Relaxed structures: Fm-3m Au(100) on R-3 Y6WO12(11-20)

12 cells of Au(100) on 2 of Y6WO12(11-20), with [01-2] along [0001]; the film is strained by +4.4% and −1.3% in the plane and −2.6% along its normal. The learned potential PET-MAD placed the film on the substrate, for up to three pairs of terminations. DFT then relaxed up to 6 Å on each side of the interface, with the rest of the substrate held and the rest of the film rigid, and the same atoms of each slab alone.

The interface (Au72O96W8Y48), relaxed in r2SCAN+rVV10:
224
Lattice="4.4848 8.139 0 -8.3522 8.139 0 0 0 44.8" pbc="T T F"
O -5.177 7.071 6.922
O 1.242 7.071 6.922
Y -4.294 9.079 6.928
Y 2.125 9.079 6.928
O -1.357 2.821 7.647
O -3.29 10.96 7.647
O -6.141 9.613 7.669
O 0.278 9.613 7.669
Y -7.148 7.634 7.811
Y -0.729 7.634 7.811
O -1.555 5.542 7.938
O -3.488 13.681 7.938
O -2.904 8.029 8.105
O 3.515 8.029 8.105
Y -3.838 5.819 8.213
Y 2.58 5.819 8.213
O 0.835 4.333 8.574
O -1.099 12.472 8.574
W -0.942 4.03 8.951
W -2.876 12.169 8.951
O -2.906 3.974 9.525
O -4.84 12.113 9.525
O -7.218 8.244 9.835
O -0.799 8.244 9.835
Y -6.392 10.443 9.752
Y 0.026 10.443 9.752
O -0.367 2.58 10.153
O -4.156 6.584 10.159
O 2.262 6.584 10.159
O -2.301 10.719 10.153
Y -2.91 8.498 10.473
Y 3.509 8.498 10.473
O -0.832 5.128 10.652
O -2.766 13.267 10.652
O -4.921 9.089 10.986
O 1.497 9.089 10.986
Y -6.097 7.112 11.304
Y 0.321 7.112 11.304
Y -3.167 5.057 11.55
Y -5.101 13.196 11.55
O -6.313 11.257 11.825
O 0.105 11.257 11.825
O -2.151 7.066 12.256
O -4.085 15.205 12.256
Y 0.025 3.763 12.405
Y -1.909 11.902 12.405
O -5.142 5.663 12.61
O 1.277 5.663 12.61
O -0.562 1.503 12.77
O -2.496 9.642 12.77
Y -4.873 9.998 13.022
Y 1.546 9.998 13.022
O -2.079 3.975 13.075
O -4.012 12.114 13.075
O -6.494 8.309 13.338
O -0.076 8.309 13.338
W 0 0 13.852
W -1.934 8.139 13.852
O -3.792 7.97 14.366
O 2.627 7.97 14.366
O 0.145 4.164 14.629
O -1.789 12.303 14.629
Y -5.413 6.28 14.682
Y 1.006 6.28 14.682
O -1.371 6.636 14.933
O -3.305 14.775 14.933
O -5.144 10.616 15.094
O 1.274 10.616 15.094
Y -1.959 4.377 15.299
Y -3.893 12.515 15.299
O 0.218 1.073 15.447
O -1.716 9.213 15.447
O -3.963 5.013 15.871
O 2.456 5.013 15.871
Y 1.284 3.069 16.129
Y -0.649 11.208 16.129
Y -4.185 9.14 16.443
Y 2.234 9.14 16.443
O -5.356 7.196 16.701
O 1.062 7.196 16.701
O -1.184 2.996 17.125
O -3.118 11.135 17.125
Y -7.36 7.832 17.273
Y -0.942 7.832 17.273
O -6.109 9.732 17.478
O 0.31 9.732 17.478
O -1.529 5.573 17.639
O -3.463 13.712 17.639
Y -3.906 5.929 17.89
Y 2.512 5.929 17.89
O -3.045 8.044 17.943
O 3.373 8.044 17.943
O 0.891 4.239 18.206
O -1.043 12.378 18.206
W -0.967 4.07 18.72
W -2.9 12.209 18.72
O -2.825 3.9 19.234
O -4.758 12.039 19.234
O -7.241 8.234 19.497
O -0.822 8.234 19.497
Y -6.38 10.349 19.55
Y 0.039 10.349 19.55
O -0.405 2.566 19.802
O -2.338 10.705 19.802
O -4.177 6.546 19.962
O 2.241 6.546 19.962
Y -2.926 8.446 20.167
Y 3.493 8.446 20.167
O -0.749 5.143 20.316
O -2.683 13.282 20.316
O -4.94 9.092 20.747
O 1.484 9.092 20.759
Y 0.292 7.148 21.005
Y -6.135 7.155 21.01
Y -3.23 5.082 21.289
Y -5.144 13.235 21.289
O -6.32 11.27 21.583
O 0.087 11.254 21.603
O -2.092 7.064 21.936
O -4.018 15.229 21.902
Y 0.027 3.743 22.083
Y -1.915 11.882 22.119
O -0.578 1.504 22.426
O -5.16 5.654 22.416
O 1.274 5.665 22.4
O -2.548 9.626 22.399
O -2.092 3.93 22.751
Y -4.89 9.939 22.814
Y 1.56 9.903 22.823
O -4.017 12.103 22.771
O -0.025 8.231 23.046
O -6.429 8.243 23.053
W -2.001 8.193 23.57
W 4.437 8.163 23.58
O -3.757 7.891 24.019
O 2.653 7.9 23.967
O 0.094 4.212 24.361
Y -5.519 6.427 24.369
Y 0.906 6.453 24.354
O -1.861 12.315 24.436
O -3.333 14.757 24.56
O -1.391 6.659 24.668
Y -2.045 4.479 24.806
O -1.575 9.4 24.895
O -5.197 10.756 24.86
Y -4.019 12.626 24.856
O 0.348 1.196 24.975
O 1.353 10.662 24.956
O -4.06 5.133 25.514
O 2.322 5.24 25.619
Y 1.315 3.105 25.682
Y -0.562 11.195 25.699
Au -1.625 7.061 27.145
Au 0.107 0.367 27.377
Au -2.044 2.267 27.364
Au 0.766 8.268 27.355
Au 2.78 6.28 27.46
Au -2.571 9.67 27.549
Au -3.444 4.994 27.585
Au -4.458 7.644 27.603
Au -2.316 14.277 27.623
Au -0.529 4.518 27.777
Au -3.977 12.041 27.939
Au -5.887 9.932 28.019
Au -1.29 11.931 28.643
Au 1.926 4.178 29.393
Au -0.042 2.178 29.504
Au 0.235 6.421 29.529
Au 2.542 8.218 29.511
Au 0.224 9.92 29.586
Au -2.062 7.995 29.723
Au -2.344 3.932 29.81
Au -6.473 7.935 29.78
Au -4.122 14.115 29.815
Au -4.382 6.003 29.909
Au -3.995 10.09 29.939
Au -0.041 4.033 31.632
Au -6.335 10.153 31.623
Au -2.076 6.018 31.704
Au 2.107 6.02 31.666
Au 0.114 8.075 31.732
Au 4.351 8.092 31.725
Au -1.919 10.102 31.684
Au 2.301 10.054 31.699
Au 0.096 12.048 31.715
Au -2.003 14.072 31.733
Au -4.238 8.055 31.784
Au -4.137 12.125 31.76
Au -0.095 1.943 33.711
Au -2.183 3.978 33.711
Au 2.096 3.978 33.711
Au -4.271 6.013 33.711
Au 0.008 6.013 33.711
Au -6.359 8.048 33.711
Au -2.08 8.048 33.711
Au 2.199 8.048 33.711
Au -4.168 10.082 33.711
Au 0.111 10.082 33.711
Au -1.977 12.117 33.711
Au -4.065 14.152 33.711
Au -0.049 3.975 35.729
Au -2.137 6.009 35.729
Au 2.142 6.009 35.729
Au -4.225 8.044 35.729
Au 0.054 8.044 35.729
Au 4.333 8.044 35.729
Au -6.313 10.079 35.729
Au -2.034 10.079 35.729
Au 2.245 10.079 35.729
Au -4.122 12.114 35.729
Au 0.157 12.114 35.729
Au -1.931 14.148 35.729
Au -0.099 1.939 37.71
Au -2.187 3.974 37.71
Au 2.092 3.974 37.71
Au -4.275 6.009 37.71
Au 0.004 6.009 37.71
Au -6.363 8.044 37.71
Au -2.084 8.044 37.71
Au 2.195 8.044 37.71
Au -4.172 10.078 37.71
Au 0.107 10.078 37.71
Au -1.981 12.113 37.71
Au -4.069 14.148 37.71

The strained slab of Fm-3m Au(100) alone (Au72), relaxed in r2SCAN+rVV10:
72
Lattice="4.4848 8.139 0 -8.3522 8.139 0 0 0 23.04" pbc="T T F"
Au -0.007 4.104 6.542
Au -2.099 6.136 6.543
Au 2.177 6.132 6.542
Au -4.186 8.172 6.543
Au 0.092 8.169 6.543
Au 4.371 8.171 6.543
Au -6.269 10.211 6.542
Au -1.994 10.207 6.543
Au 2.285 10.206 6.543
Au -4.086 12.239 6.542
Au 0.194 12.239 6.542
Au -1.894 14.275 6.542
Au -0.062 2.068 8.51
Au -2.151 4.101 8.511
Au 2.128 4.102 8.517
Au -4.239 6.136 8.511
Au 0.038 6.136 8.515
Au -6.328 8.173 8.509
Au -2.048 8.171 8.511
Au 2.231 8.17 8.51
Au -4.134 10.206 8.514
Au 0.144 10.205 8.511
Au -1.946 12.242 8.512
Au -4.034 14.275 8.51
Au -0.012 4.101 10.512
Au -2.101 6.136 10.511
Au 2.18 6.138 10.512
Au -4.188 8.17 10.511
Au 0.091 8.172 10.511
Au 4.371 8.172 10.51
Au -6.276 10.205 10.512
Au -1.996 10.206 10.511
Au 2.282 10.206 10.51
Au -4.084 12.242 10.512
Au 0.194 12.241 10.511
Au -1.893 14.277 10.51
Au -0.063 2.067 12.523
Au -2.151 4.101 12.523
Au 2.128 4.101 12.523
Au -4.239 6.136 12.523
Au 0.04 6.136 12.523
Au -6.327 8.171 12.523
Au -2.048 8.171 12.523
Au 2.231 8.171 12.523
Au -4.136 10.206 12.523
Au 0.143 10.206 12.523
Au -1.945 12.241 12.523
Au -4.033 14.275 12.523
Au -0.017 4.098 14.542
Au -2.105 6.133 14.542
Au 2.174 6.133 14.542
Au -4.193 8.168 14.542
Au 0.086 8.168 14.542
Au 4.365 8.168 14.542
Au -6.281 10.202 14.542
Au -2.002 10.202 14.542
Au 2.277 10.202 14.542
Au -4.09 12.237 14.542
Au 0.189 12.237 14.542
Au -1.899 14.272 14.542
Au -0.067 2.063 16.523
Au -2.155 4.098 16.523
Au 2.124 4.098 16.523
Au -4.243 6.132 16.523
Au 0.036 6.132 16.523
Au -6.332 8.167 16.523
Au -2.052 8.167 16.523
Au 2.227 8.167 16.523
Au -4.141 10.202 16.523
Au 0.139 10.202 16.523
Au -1.95 12.236 16.523
Au -4.038 14.271 16.523
